Relaxed structures from a DFT study of these cases:
- bis(ethylcyclopentadienyl)ruthenium adsorbed on a full inhibitor layer of (dimethylamino)trimethylsilane (bound by SiMe3(NMe2) + H* → SiC3H9* + C2H7N; 2.8 per nm²) on Cu2O(100) with 5.6 bridging OH per nm² (a model of copper's native oxide)
- the reaction Ru(EtCp)2 → C14H17Ru* + H* (by C-H scission, and then H2O leaves to the gas; Ru(EtCp)2 = bis(ethylcyclopentadienyl)ruthenium) at a full inhibitor layer of (dimethylamino)trimethylsilane (bound by SiMe3(NMe2) + H* → SiC3H9* + C2H7N; 2.8 per nm²) on Cu2O(100) with 5.6 bridging OH per nm² (a model of copper's native oxide)
- the reaction O-[C3H9Si]* + Ru(EtCp)2 → O-Ru(EtCp)* + [C3H9Si]EtCp (Ru(EtCp)2 = bis(ethylcyclopentadienyl)ruthenium) at a full inhibitor layer of (dimethylamino)trimethylsilane (bound by SiMe3(NMe2) + H* → SiC3H9* + C2H7N; 2.8 per nm²) on Cu2O(100) with 5.6 bridging OH per nm² (a model of copper's native oxide)
- bis(ethylcyclopentadienyl)ruthenium adsorbed on a full inhibitor layer of (dimethylamino)trimethylsilane (bound by SiMe3(NMe2) + H* → SiC3H9* + C2H7N; 2.8 per nm²), less one molecule per cell, on Cu2O(100) with 5.6 bridging OH per nm² (a model of copper's native oxide)
- the reaction Ru(EtCp)2 → C14H17Ru* + H* (by C-H scission, and then H2O leaves to the gas; Ru(EtCp)2 = bis(ethylcyclopentadienyl)ruthenium) at a full inhibitor layer of (dimethylamino)trimethylsilane (bound by SiMe3(NMe2) + H* → SiC3H9* + C2H7N; 2.8 per nm²), less one molecule per cell, on Cu2O(100) with 5.6 bridging OH per nm² (a model of copper's native oxide)
- the reaction O-[C3H9Si]* + Ru(EtCp)2 → O-Ru(EtCp)* + [C3H9Si]EtCp (Ru(EtCp)2 = bis(ethylcyclopentadienyl)ruthenium) at a full inhibitor layer of (dimethylamino)trimethylsilane (bound by SiMe3(NMe2) + H* → SiC3H9* + C2H7N; 2.8 per nm²), less one molecule per cell, on Cu2O(100) with 5.6 bridging OH per nm² (a model of copper's native oxide)

They can include metastable forms and reference structures, such as a clean host or a free molecule. Learned potentials proposed many of the starting structures, and made any amorphous part.

A slab (C9Cu64H40O40Si3), relaxed in r2SCAN+rVV10 with the first 56 atoms held:
156
Lattice="11.9648 0 0 0 11.9648 0 0 0 25" pbc="T T F"
H 2.984 0.804 6.008
H 8.967 0.816 6.012
H 5.975 3.802 6.002
H 11.955 3.81 6.005
H 2.991 6.791 6.003
H 8.97 6.787 6
H 5.982 9.79 6.003
H 11.963 9.783 6.015
O 5.976 2.989 6.521
O 11.957 2.994 6.521
O 2.989 5.976 6.522
O 8.971 5.975 6.521
O 5.98 8.975 6.521
O 11.962 8.967 6.53
O 2.984 11.954 6.526
O 8.966 11.963 6.525
Cu 1.565 0.014 7.71
Cu 4.402 0.014 7.711
Cu 7.549 0.019 7.712
Cu 10.384 0.017 7.71
Cu 1.411 3.013 7.706
Cu 4.558 3.011 7.706
Cu 7.394 3.013 7.707
Cu 10.54 3.014 7.707
Cu 1.57 6.001 7.707
Cu 4.406 5.999 7.708
Cu 7.552 5.999 7.706
Cu 10.388 6.001 7.708
Cu 1.416 8.988 7.714
Cu 4.563 8.997 7.707
Cu 7.397 8.995 7.708
Cu 10.542 8.988 7.713
O 5.975 0.001 8.656
O 2.984 2.989 8.651
O 8.967 2.991 8.653
O 5.98 5.982 8.652
O 11.962 5.983 8.652
O 2.992 8.972 8.655
O 8.968 8.971 8.656
O 11.957 11.963 8.655
Cu 2.983 1.487 9.713
Cu 5.978 1.505 9.71
Cu 8.969 1.488 9.714
Cu 11.959 1.503 9.708
Cu 2.985 4.491 9.708
Cu 5.98 4.481 9.716
Cu 8.97 4.493 9.71
Cu 11.96 4.482 9.714
Cu 2.989 7.469 9.715
Cu 5.978 7.486 9.708
Cu 8.969 7.469 9.718
Cu 11.961 7.485 9.71
Cu 2.986 10.476 9.71
Cu 5.977 10.463 9.717
Cu 8.969 10.476 9.71
Cu 11.958 10.46 9.715
O 0 2.989 10.788
O 5.988 2.991 10.787
O 3.009 5.977 10.789
O 8.991 5.977 10.791
O 5.934 8.97 10.794
O 11.92 8.971 10.79
O 3.02 11.963 10.789
O 8.956 11.962 10.788
Cu 10.458 0.013 11.849
Cu 7.483 2.987 11.849
Cu 10.414 8.955 11.847
Cu 1.526 0.016 11.856
Cu 1.5 2.999 11.85
Cu 4.504 3.011 11.863
Cu 10.475 2.978 11.864
Cu 1.524 5.968 11.869
Cu 4.501 6.004 11.866
Cu 7.514 6.015 11.881
Cu 10.494 5.956 11.856
Cu 7.412 8.949 11.883
Cu 1.444 8.967 11.861
Cu 4.433 8.96 11.863
Cu 4.509 11.94 11.872
Cu 7.481 11.918 11.884
O 0.01 0.047 12.891
O 3.002 3.026 12.914
O 8.971 2.968 12.92
O 0.028 5.949 12.931
O 6.006 6.05 12.927
O 8.921 8.922 12.925
O 2.931 8.955 12.931
O 5.995 11.891 12.963
Cu 6.048 4.438 13.8
Cu 11.934 7.546 13.841
Cu 11.915 10.432 13.819
Cu 8.998 10.512 13.84
Cu 2.99 10.56 13.834
Cu 8.979 1.393 13.863
Cu 3.032 1.454 13.856
Cu 6.048 1.522 13.871
Cu 0.03 1.587 13.887
Cu 0.051 4.382 13.893
Cu 9.092 4.529 13.873
Cu 2.978 4.576 13.896
Cu 9.115 7.348 13.857
Cu 2.943 7.374 13.879
Cu 5.795 10.299 13.875
Cu 5.793 7.556 13.953
O 3.033 0.025 15.023
O 6.127 3.004 14.95
O 11.82 9 14.967
O 8.947 11.924 15.029
O 0.022 2.979 15.102
O 9.205 5.94 15.061
O 2.911 5.975 15.105
O 5.573 8.945 15.134
H 3.887 0.012 15.477
H 10.074 5.928 15.485
H 0.844 2.969 15.608
H 3.733 5.988 15.612
H 9.738 11.935 15.584
H 8.492 9.366 16.12
H 2.55 8.437 16.389
H 6.17 11.625 16.363
H 7.435 5.351 16.484
H 2.348 10.188 16.544
Si 6.262 3.178 16.591
H 5.693 5.602 16.594
H 8.078 7.708 16.573
Si 0.164 9.049 16.591
Si 6.092 9.161 16.694
H 8.661 2.69 16.83
C 7.904 8.76 16.818
H 11.653 11.457 16.827
H 7.739 1.191 16.9
H 0.049 6.604 16.873
C 1.988 9.22 16.905
H 3.828 3.188 16.968
C 6.52 4.986 16.958
C 5.761 10.95 17.122
H 4.459 1.554 17.184
C 7.743 2.235 17.216
H 10.421 7.345 17.168
H 10.185 10.506 17.171
H 4.682 11.114 17.206
C 11.496 7.456 17.329
C 11.268 10.549 17.304
C 4.664 2.61 17.373
H 4.422 7.425 17.379
H 8.285 8.939 17.829
C 5.133 8.077 17.888
H 6.602 5.157 18.035
H 2.212 9.146 17.972
H 6.203 11.231 18.082
H 7.789 2.264 18.308
H 11.678 7.408 18.405
H 11.465 10.643 18.376
H 4.676 2.753 18.457
H 5.804 7.444 18.471
H 4.556 8.69 18.583

A slab (C9Cu64H40O40Si3), relaxed in r2SCAN+rVV10 with the first 56 atoms held:
156
Lattice="11.9648 0 0 0 11.9648 0 0 0 25" pbc="T T F"
H 2.984 0.804 6.008
H 8.967 0.816 6.012
H 5.975 3.802 6.002
H 11.955 3.81 6.005
H 2.991 6.791 6.003
H 8.97 6.787 6
H 5.982 9.79 6.003
H 11.963 9.783 6.015
O 5.976 2.989 6.521
O 11.957 2.994 6.521
O 2.989 5.976 6.522
O 8.971 5.975 6.521
O 5.98 8.975 6.521
O 11.962 8.967 6.53
O 2.984 11.954 6.526
O 8.966 11.963 6.525
Cu 1.565 0.014 7.71
Cu 4.402 0.014 7.711
Cu 7.549 0.019 7.712
Cu 10.384 0.017 7.71
Cu 1.411 3.013 7.706
Cu 4.558 3.011 7.706
Cu 7.394 3.013 7.707
Cu 10.54 3.014 7.707
Cu 1.57 6.001 7.707
Cu 4.406 5.999 7.708
Cu 7.552 5.999 7.706
Cu 10.388 6.001 7.708
Cu 1.416 8.988 7.714
Cu 4.563 8.997 7.707
Cu 7.397 8.995 7.708
Cu 10.542 8.988 7.713
O 5.975 0.001 8.656
O 2.984 2.989 8.651
O 8.967 2.991 8.653
O 5.98 5.982 8.652
O 11.962 5.983 8.652
O 2.992 8.972 8.655
O 8.968 8.971 8.656
O 11.957 11.963 8.655
Cu 2.983 1.487 9.713
Cu 5.978 1.505 9.71
Cu 8.969 1.488 9.714
Cu 11.959 1.503 9.708
Cu 2.985 4.491 9.708
Cu 5.98 4.481 9.716
Cu 8.97 4.493 9.71
Cu 11.96 4.482 9.714
Cu 2.989 7.469 9.715
Cu 5.978 7.486 9.708
Cu 8.969 7.469 9.718
Cu 11.961 7.485 9.71
Cu 2.986 10.476 9.71
Cu 5.977 10.463 9.717
Cu 8.969 10.476 9.71
Cu 11.958 10.46 9.715
O 0.041 2.991 10.787
O 5.962 2.99 10.784
O 3.006 5.978 10.79
O 8.93 5.978 10.797
O 0.071 8.968 10.792
O 5.954 8.969 10.791
O 2.971 11.963 10.79
O 8.909 11.962 10.782
Cu 1.448 0.014 11.823
Cu 10.426 0.003 11.815
Cu 7.47 2.99 11.826
Cu 10.486 2.997 11.819
Cu 10.446 5.967 11.848
Cu 7.476 8.944 11.822
Cu 10.516 8.95 11.818
Cu 1.525 3.004 11.875
Cu 4.504 2.982 11.89
Cu 1.514 5.968 11.865
Cu 4.468 5.994 11.905
Cu 7.436 5.992 11.886
Cu 1.55 8.968 11.89
Cu 4.507 8.989 11.923
Cu 4.435 11.933 11.898
Cu 7.42 11.938 11.867
O 9 8.928 12.85
O 11.913 0.022 12.888
O 8.977 3.001 12.867
O 11.961 5.958 12.905
O 3.02 2.997 12.957
O 5.948 6.002 12.987
O 3.024 9.009 13.004
O 5.93 11.891 12.956
Cu 9.018 1.397 13.775
Cu 6.127 4.384 13.85
Cu 8.959 4.584 13.807
Cu 8.967 7.378 13.833
Cu 6.279 10.295 13.821
Cu 11.889 10.384 13.812
Cu 9.034 10.504 13.8
Cu 2.616 10.6 13.845
Cu 2.662 1.459 13.881
Cu 6.181 1.488 13.882
Cu 11.849 1.6 13.851
Cu 11.86 4.413 13.892
Cu 2.971 4.57 13.897
Cu 2.94 7.414 13.912
Cu 11.922 7.52 13.87
Cu 6.139 7.543 13.971
O 2.229 0.055 14.993
O 6.31 2.937 14.991
O 8.892 5.974 15.035
O 11.856 8.965 15.005
O 9.085 11.941 14.971
O 11.814 2.998 15.079
O 2.936 5.983 15.089
O 6.432 8.957 15.11
H 9.952 11.941 15.398
H 2.086 5.944 15.547
H 10.973 2.986 15.556
H 9.687 5.992 15.582
H 2.834 0.025 15.746
H 3.831 10.187 15.939
H 4.959 11.556 15.9
H 9.084 3.686 16.318
H 8.887 1.925 16.538
H 6.773 5.562 16.54
C 4.645 10.682 16.48
Si 6.7 3.108 16.591
Si 6.014 9.421 16.643
Si 11.877 8.986 16.656
H 11.886 11.45 16.706
H 9.735 7.738 16.827
H 2.134 7.845 16.799
C 8.542 2.909 16.868
H 5.128 4.996 16.858
H 7.886 11.009 16.862
H 11.129 6.654 17.036
C 6.183 4.818 17.085
H 4.638 7.409 17.073
H 10.256 10.825 17.087
H 2.251 9.547 17.223
C 11.327 10.671 17.238
C 10.728 7.646 17.275
C 1.624 8.659 17.319
H 6.189 0.824 17.42
H 4.732 1.829 17.387
C 7.499 10.184 17.465
H 4.27 11.02 17.451
C 5.804 1.827 17.604
C 5.353 8.005 17.646
H 8.299 9.451 17.588
H 8.785 3.019 17.929
H 6.144 7.339 17.988
H 6.331 4.991 18.154
H 11.524 10.8 18.305
H 10.612 7.689 18.361
H 1.584 8.402 18.382
H 4.834 8.394 18.527
H 7.244 10.569 18.456
H 5.929 2.038 18.67

A slab (C23Cu64H58O40RuSi3), relaxed in r2SCAN+rVV10 with the first 56 atoms held:
189
Lattice="11.9648 0 0 0 11.9648 0 0 0 30" pbc="T T F"
H 2.984 0.804 6.008
H 8.967 0.816 6.012
H 5.975 3.802 6.002
H 11.955 3.81 6.005
H 2.991 6.791 6.003
H 8.97 6.787 6
H 5.982 9.79 6.003
H 11.963 9.783 6.015
O 5.976 2.989 6.521
O 11.957 2.994 6.521
O 2.989 5.976 6.522
O 8.971 5.975 6.521
O 5.98 8.975 6.521
O 11.962 8.967 6.53
O 2.984 11.954 6.526
O 8.966 11.963 6.525
Cu 1.565 0.014 7.71
Cu 4.402 0.014 7.711
Cu 7.549 0.019 7.712
Cu 10.384 0.017 7.71
Cu 1.411 3.013 7.706
Cu 4.558 3.011 7.706
Cu 7.394 3.013 7.707
Cu 10.54 3.014 7.707
Cu 1.57 6.001 7.707
Cu 4.406 5.999 7.709
Cu 7.552 5.999 7.706
Cu 10.388 6.001 7.708
Cu 1.416 8.988 7.714
Cu 4.563 8.997 7.707
Cu 7.397 8.995 7.708
Cu 10.542 8.988 7.713
O 5.975 0.001 8.656
O 2.984 2.989 8.651
O 8.967 2.991 8.653
O 5.98 5.982 8.652
O 11.962 5.983 8.652
O 2.992 8.972 8.655
O 8.968 8.971 8.656
O 11.957 11.963 8.655
Cu 2.983 1.487 9.713
Cu 5.978 1.505 9.71
Cu 8.969 1.488 9.714
Cu 11.959 1.503 9.708
Cu 2.985 4.491 9.708
Cu 5.98 4.481 9.716
Cu 8.97 4.493 9.71
Cu 11.96 4.482 9.714
Cu 2.989 7.469 9.715
Cu 5.978 7.486 9.708
Cu 8.969 7.469 9.718
Cu 11.961 7.485 9.71
Cu 2.986 10.476 9.71
Cu 5.977 10.463 9.717
Cu 8.969 10.476 9.71
Cu 11.958 10.46 9.715
O 3.008 0.002 10.783
O 0.057 2.99 10.796
O 5.896 2.988 10.79
O 2.996 5.981 10.797
O 9.061 5.974 10.801
O 0.047 8.966 10.788
O 5.928 8.971 10.79
O 8.85 11.962 10.774
Cu 1.467 0.026 11.772
Cu 7.426 3.026 11.802
Cu 10.479 2.99 11.78
Cu 4.521 6.026 11.835
Cu 7.538 5.999 11.841
Cu 7.447 8.9 11.824
Cu 10.489 8.902 11.808
Cu 10.393 11.961 11.763
Cu 1.524 3.034 11.902
Cu 4.442 3.012 11.917
Cu 10.54 5.91 11.925
Cu 1.548 5.968 11.939
Cu 1.508 8.989 11.903
Cu 4.468 9.05 11.91
Cu 4.446 11.931 11.918
Cu 7.362 11.927 11.862
O 11.91 0.007 12.789
O 8.963 3.05 12.811
O 8.976 8.818 12.84
O 6.03 6.056 12.894
O 2.98 3.103 13.026
O 0.064 5.912 13.026
O 2.98 9.114 12.998
O 5.913 11.868 13.006
Cu 8.907 1.413 13.653
Cu 8.982 10.432 13.716
Cu 11.797 10.39 13.741
Cu 11.766 1.545 13.8
Cu 6.088 4.457 13.816
Cu 8.928 4.578 13.822
Cu 6.287 10.26 13.845
Cu 2.564 1.541 13.892
Cu 6.103 1.515 13.856
Cu 3.31 4.741 13.863
Cu 9.011 7.288 13.863
Cu 11.825 7.536 13.892
Cu 3.333 7.572 13.917
Cu 2.533 10.682 13.861
Cu 6.171 7.553 13.972
Cu 0.747 5.158 14.589
O 8.956 11.926 14.8
O 6.186 2.99 14.942
H 10.666 3.368 14.939
O 2.101 0.135 15
O 3.821 6.168 14.991
O 11.63 9.018 14.973
O 9.053 5.9 15.102
O 11.31 2.696 15.237
O 6.473 8.938 15.157
H 9.783 0.002 15.299
H 9.939 5.901 15.492
H 0.043 3.215 15.73
H 2.682 0.11 15.771
H 3.24 6.097 15.763
H 4.712 11.379 15.815
H 3.683 9.938 15.935
H 2.992 3.071 15.972
C 1.455 4.693 16.268
C 4.469 10.512 16.439
H 8.487 1.471 16.475
H 9.02 3.162 16.528
H 11.556 11.65 16.492
Si 6.546 3.02 16.559
C 2.605 3.87 16.593
Si 11.576 9.176 16.614
H 7.242 5.354 16.687
Si 5.97 9.419 16.657
H 5.482 5.251 16.768
H 9.39 8.041 16.782
H 1.913 8.216 16.826
H 7.673 11.201 16.809
C 8.283 2.451 16.908
H 9.934 11.028 16.93
C 6.407 4.786 17.111
C 11.007 10.895 17.068
H 4.383 1.867 17.181
H 10.662 6.908 17.228
H 1.852 9.93 17.245
H 5.79 0.802 17.271
H 4.713 7.38 17.308
C 10.345 7.951 17.307
C 1.322 8.98 17.337
C 1.346 5.602 17.391
H 4.078 10.87 17.397
C 5.436 1.816 17.464
H 0.591 6.363 17.501
C 7.323 10.406 17.472
H 10.79 1.979 17.617
C 5.509 7.987 17.745
H 8.177 9.774 17.723
C 3.195 4.312 17.822
H 6.361 7.333 17.933
H 8.425 2.375 17.99
H 1.131 0.677 18.119
H 11.211 11.092 18.124
Ru 1.204 3.602 18.226
H 6.454 4.879 18.201
H 4.066 3.895 18.297
C 2.413 5.399 18.327
C 11.486 2.21 18.407
H 10.167 8.149 18.368
H 1.285 8.724 18.4
H 6.965 10.863 18.399
H 5.5 1.973 18.546
H 9.773 4.399 18.492
C 0.741 1.516 18.674
H 5.158 8.369 18.709
H 3.096 7.181 19.244
C 11.333 3.261 19.371
C 10.167 4.194 19.492
C 2.681 6.215 19.553
H 11.302 6.024 19.674
C 1.352 2.128 19.809
H 9.36 3.686 20.036
H 1.728 6.438 20.044
H 4.625 5.423 20.09
C 0.505 3.197 20.24
C 10.493 5.506 20.193
H 9.621 6.162 20.209
H 2.289 1.838 20.261
C 3.637 5.554 20.536
H 3.27 4.57 20.835
H 0.701 3.856 21.073
H 10.804 5.343 21.227
H 3.758 6.163 21.433

A slab (C23Cu64H58O40RuSi3), relaxed in r2SCAN+rVV10 with the first 56 atoms held:
189
Lattice="11.9648 0 0 0 11.9648 0 0 0 30" pbc="T T F"
H 2.984 0.804 6.008
H 8.967 0.816 6.012
H 5.975 3.802 6.002
H 11.955 3.81 6.005
H 2.991 6.791 6.003
H 8.97 6.787 6
H 5.982 9.79 6.003
H 11.963 9.783 6.015
O 5.976 2.989 6.521
O 11.957 2.994 6.521
O 2.989 5.976 6.522
O 8.971 5.975 6.521
O 5.98 8.975 6.521
O 11.962 8.967 6.53
O 2.984 11.954 6.526
O 8.966 11.963 6.525
Cu 1.565 0.014 7.71
Cu 4.402 0.014 7.711
Cu 7.549 0.019 7.712
Cu 10.384 0.017 7.71
Cu 1.411 3.013 7.706
Cu 4.558 3.011 7.706
Cu 7.394 3.013 7.707
Cu 10.54 3.014 7.707
Cu 1.57 6.001 7.707
Cu 4.406 5.999 7.709
Cu 7.552 5.999 7.706
Cu 10.388 6.001 7.708
Cu 1.416 8.988 7.714
Cu 4.563 8.997 7.707
Cu 7.397 8.995 7.708
Cu 10.542 8.988 7.713
O 5.975 0.001 8.656
O 2.984 2.989 8.651
O 8.967 2.991 8.653
O 5.98 5.982 8.652
O 11.962 5.983 8.652
O 2.992 8.972 8.655
O 8.968 8.971 8.656
O 11.957 11.963 8.655
Cu 2.983 1.487 9.713
Cu 5.978 1.505 9.71
Cu 8.969 1.488 9.714
Cu 11.959 1.503 9.708
Cu 2.985 4.491 9.708
Cu 5.98 4.481 9.716
Cu 8.97 4.493 9.71
Cu 11.96 4.482 9.714
Cu 2.989 7.469 9.715
Cu 5.978 7.486 9.708
Cu 8.969 7.469 9.718
Cu 11.961 7.485 9.71
Cu 2.986 10.476 9.71
Cu 5.977 10.463 9.717
Cu 8.969 10.476 9.71
Cu 11.958 10.46 9.715
O 5.876 2.988 10.789
O 11.963 2.991 10.798
O 3.016 5.978 10.804
O 9.09 5.976 10.801
O 5.883 8.973 10.788
O 11.962 8.972 10.787
O 3.036 11.96 10.773
O 8.95 11.961 10.778
Cu 1.536 0.073 11.808
Cu 10.488 0.068 11.783
Cu 10.426 3.034 11.799
Cu 7.386 3.058 11.825
Cu 7.573 5.989 11.846
Cu 7.388 8.902 11.833
Cu 10.432 8.911 11.804
Cu 7.444 11.941 11.832
Cu 1.471 3.049 11.889
Cu 4.407 3.043 11.9
Cu 10.564 5.934 11.936
Cu 1.565 5.974 11.947
Cu 4.54 5.988 11.86
Cu 1.456 8.921 11.902
Cu 4.416 8.94 11.904
Cu 4.488 11.945 11.887
O 0.034 0.162 12.836
O 8.915 3.132 12.841
O 8.916 8.812 12.841
O 6.072 6.014 12.902
O 5.981 11.942 12.943
O 2.928 3.137 12.996
O 0.087 5.954 13.045
O 2.928 8.884 12.994
Cu 8.916 1.476 13.642
Cu 8.982 10.44 13.671
Cu 11.845 10.499 13.679
Cu 2.849 1.502 13.818
Cu 5.997 1.609 13.787
Cu 11.819 7.616 13.836
Cu 2.84 10.523 13.815
Cu 11.707 1.665 13.852
Cu 6.043 4.472 13.914
Cu 8.968 4.653 13.864
Cu 9.08 7.31 13.891
Cu 6.041 7.581 13.884
Cu 5.996 10.395 13.924
Cu 3.297 4.683 13.956
Cu 3.331 7.376 13.971
Cu 0.749 5.32 14.671
O 9.003 11.947 14.723
O 2.674 0.031 14.923
H 10.664 3.587 14.928
O 11.575 9.125 14.877
O 5.971 2.995 15.011
O 3.882 6.035 15.124
O 5.998 8.986 15.092
H 9.818 0.014 15.241
O 9.252 5.947 15.151
O 11.141 2.8 15.26
H 10.179 5.942 15.443
H 3.398 0.034 15.562
H 3.294 5.977 15.895
H 1.927 2.579 16.047
H 11.714 3.136 15.998
H 5.292 0.284 16.291
C 1.394 4.754 16.333
H 2.137 8.3 16.318
H 8.124 1.041 16.431
H 8.616 9.898 16.373
H 11.867 11.801 16.356
H 8.627 2.725 16.476
Si 11.844 9.325 16.495
H 2.219 10.045 16.535
Si 6.181 2.566 16.593
H 7.741 6.799 16.593
C 1.958 3.463 16.676
H 6.009 6.51 16.734
Si 6.388 8.901 16.7
H 3.991 1.408 16.787
C 5.034 1.125 16.948
C 7.919 2.004 16.895
C 1.692 9.143 16.857
H 9.8 8.029 17.017
H 7.496 11.105 16.989
C 11.379 11.067 17.011
H 10.302 11.248 17.034
C 6.828 7.145 17.082
C 7.795 10.059 17.074
H 11.242 7.06 17.342
H 4.988 4.589 17.411
C 10.819 8.068 17.409
C 1.718 5.588 17.47
H 4.453 10.29 17.485
H 10.592 1.773 17.632
H 1.451 6.629 17.576
C 5.842 3.992 17.728
H 9.595 4.297 17.706
H 4.172 8.567 17.732
H 6.717 4.641 17.774
C 4.929 9.351 17.77
C 2.615 3.53 17.944
H 1.889 9.008 17.924
H 5.138 0.776 17.979
H 8.118 1.929 17.968
H 11.753 11.256 18.022
H 8.173 9.894 18.088
H 6.933 6.993 18.161
Ru 0.517 3.93 18.25
C 10.814 2.526 18.369
H 3.136 2.722 18.434
C 10.29 3.857 18.407
C 2.48 4.861 18.444
H 10.759 8.329 18.468
H 5.648 3.627 18.74
H 5.258 9.449 18.81
H 4.086 5.887 19.35
H 9.868 6.39 19.276
C 11.655 2.356 19.507
C 10.798 4.514 19.569
C 3.129 5.445 19.66
H 0.231 1.459 19.768
H 0.279 6.912 19.845
H 2.517 6.275 20.025
C 10.378 5.854 20.079
C 11.648 3.58 20.241
H 4.05 3.648 20.461
C 11.518 6.7 20.632
C 3.385 4.451 20.784
H 9.63 5.698 20.866
H 11.149 7.647 21.029
H 2.453 3.992 21.116
H 0.206 3.762 21.167
H 0.079 6.184 21.438
H 3.852 4.942 21.638

A slab (C9Cu64H40O40Si3), relaxed in r2SCAN+rVV10 with the first 56 atoms held:
156
Lattice="11.9648 0 0 0 11.9648 0 0 0 25" pbc="T T F"
H 2.984 0.804 6.008
H 8.967 0.816 6.012
H 5.975 3.802 6.002
H 11.955 3.81 6.005
H 2.991 6.791 6.003
H 8.97 6.787 6
H 5.982 9.79 6.003
H 11.963 9.783 6.015
O 5.976 2.989 6.521
O 11.957 2.994 6.521
O 2.989 5.976 6.522
O 8.971 5.975 6.521
O 5.98 8.975 6.521
O 11.962 8.967 6.53
O 2.984 11.954 6.526
O 8.966 11.963 6.525
Cu 1.565 0.014 7.71
Cu 4.402 0.014 7.711
Cu 7.549 0.019 7.712
Cu 10.384 0.017 7.71
Cu 1.411 3.013 7.706
Cu 4.558 3.011 7.706
Cu 7.394 3.013 7.707
Cu 10.54 3.014 7.707
Cu 1.57 6.001 7.707
Cu 4.406 5.999 7.708
Cu 7.552 5.999 7.706
Cu 10.388 6.001 7.708
Cu 1.416 8.988 7.714
Cu 4.563 8.997 7.707
Cu 7.397 8.995 7.708
Cu 10.542 8.988 7.713
O 5.975 0.001 8.656
O 2.984 2.989 8.651
O 8.967 2.991 8.653
O 5.98 5.982 8.652
O 11.962 5.983 8.652
O 2.992 8.972 8.655
O 8.968 8.971 8.656
O 11.957 11.963 8.655
Cu 2.983 1.487 9.713
Cu 5.978 1.505 9.71
Cu 8.969 1.488 9.714
Cu 11.959 1.503 9.708
Cu 2.985 4.491 9.708
Cu 5.98 4.481 9.716
Cu 8.97 4.493 9.71
Cu 11.96 4.482 9.714
Cu 2.989 7.469 9.715
Cu 5.978 7.486 9.708
Cu 8.969 7.469 9.718
Cu 11.961 7.485 9.71
Cu 2.986 10.476 9.71
Cu 5.977 10.463 9.717
Cu 8.969 10.476 9.71
Cu 11.958 10.46 9.715
O 9.001 -0.001 10.789
O 5.95 2.99 10.787
O 11.957 2.99 10.791
O 3.038 5.976 10.789
O 8.959 5.979 10.793
O 5.948 8.969 10.792
O 11.928 8.97 10.792
O 3.003 11.962 10.789
Cu 10.45 2.997 11.846
Cu 10.471 5.967 11.843
Cu 1.525 0.016 11.879
Cu 10.495 0.023 11.866
Cu 1.478 2.982 11.872
Cu 4.467 2.974 11.87
Cu 7.436 2.992 11.86
Cu 1.541 5.956 11.853
Cu 4.511 5.973 11.895
Cu 7.487 5.99 11.895
Cu 4.454 8.945 11.868
Cu 1.456 8.955 11.859
Cu 7.424 8.968 11.885
Cu 10.426 8.981 11.854
Cu 4.5 11.917 11.858
Cu 7.516 11.92 11.866
O 0.028 0.054 12.94
O 2.972 2.967 12.938
O 8.942 3.012 12.903
O 0.024 5.945 12.889
O 2.946 8.927 12.925
O 8.933 8.997 12.929
O 6.011 11.869 12.911
O 6.002 5.993 12.975
Cu 5.953 1.516 13.788
Cu 9.06 7.403 13.836
Cu 11.938 7.524 13.824
Cu 11.938 10.415 13.831
Cu 2.983 10.518 13.846
Cu 9.039 10.595 13.84
Cu 3.014 1.393 13.881
Cu 9.032 1.451 13.861
Cu 11.945 1.617 13.906
Cu 5.944 4.405 13.895
Cu 11.945 4.403 13.886
Cu 3.01 4.531 13.895
Cu 9.044 4.578 13.855
Cu 2.971 7.35 13.876
Cu 5.839 7.602 13.863
Cu 5.88 10.355 13.941
O 9.066 0.042 15.05
O 5.92 2.922 14.977
O 9.104 5.996 15.04
O 11.847 8.965 14.964
O 11.944 3.021 15.115
O 3.029 5.944 15.088
O 5.72 8.964 15.125
O 2.99 11.927 15.051
H 9.908 0.023 15.522
H 9.95 6.005 15.505
H 3.834 11.902 15.521
H 11.109 3.026 15.601
H 2.215 5.907 15.606
H 8.714 8.878 16.05
H 6.991 6.304 16.201
H 6.715 0.309 16.288
Si 6.146 2.716 16.604
H 8.589 2.723 16.603
H 5.258 6.441 16.553
H 2.509 8.07 16.556
Si 6.311 8.643 16.643
Si 0.176 8.985 16.591
H 2.492 9.834 16.552
H 8.075 10.379 16.728
H 8.001 4.383 16.769
C 6.253 6.794 16.841
C 8.049 9.291 16.818
H 11.928 11.425 16.79
H 5.061 0.515 16.918
H 11.781 6.556 16.908
C 6.088 0.885 16.975
C 1.997 8.948 16.96
C 7.833 3.353 17.086
H 10.364 10.638 17.14
H 3.8 3.033 17.228
H 10.261 7.442 17.15
H 4.633 4.585 17.258
C 11.338 7.466 17.332
C 11.445 10.573 17.282
C 4.735 3.529 17.508
H 4.882 10.414 17.677
H 8.459 9.021 17.797
H 6.439 6.481 17.873
H 6.436 0.679 17.992
H 2.15 8.955 18.043
C 5.254 9.431 17.964
H 7.991 3.293 18.167
H 4.395 8.804 18.202
H 11.493 7.42 18.414
H 11.645 10.664 18.353
H 4.848 3.442 18.592
H 5.842 9.556 18.877
